Relaxed surfaces of AuPO4 (C2/c)

Miller indices refer to the conventional cell with roughly a = 7.8 Å, b = 5.5 Å, c = 7.8 Å, beta = 97.2°. A slab's termination, or an adsorbate's site, needn't be the most stable one. Unless it was free, the lattice is the bulk crystal's, which may come from another functional.

A (111) slab (6 Au, 24 O and 6 P atoms), relaxed in r2SCAN:
36
Lattice="4.8155 0 0 -2.2197 9.2745 0 0 0 25.8244" pbc="T T F"
O 0.04 2.715 7.024
O 0.334 0.651 8.339
P 0.531 2.222 8.328
O 2.055 2.323 8.662
O 1.454 5.135 8.67
Au 3.024 3.987 9.109
Au -0.567 8.719 9.138
O -0.852 5.705 9.52
O -0.223 2.852 9.557
O 0.903 7.425 9.609
P 0.661 5.901 9.742
O 1.293 0.206 10.969
O 1.171 5.373 11.105
O -0.592 7.346 12.267
P -0.349 8.867 12.275
O 2.766 2.593 12.436
O 1.167 9.053 12.471
Au 4.337 1.463 12.912
Au 0.819 6.1 12.912
O 1.092 0.333 13.389
O 0.471 3.148 13.353
P 1.987 3.334 13.549
O 2.23 4.854 13.557
O 0.467 6.828 14.72
O 2.565 2.72 14.855
P 0.977 6.299 16.082
O 0.735 4.776 16.216
O 4.081 0.074 16.267
O 2.49 6.495 16.304
Au 2.205 3.481 16.686
Au -1.386 8.214 16.716
O 1.802 0.603 17.163
O 0.184 7.066 17.155
P 3.327 0.704 17.497
O 3.524 2.275 17.485
O 3.818 0.211 18.801
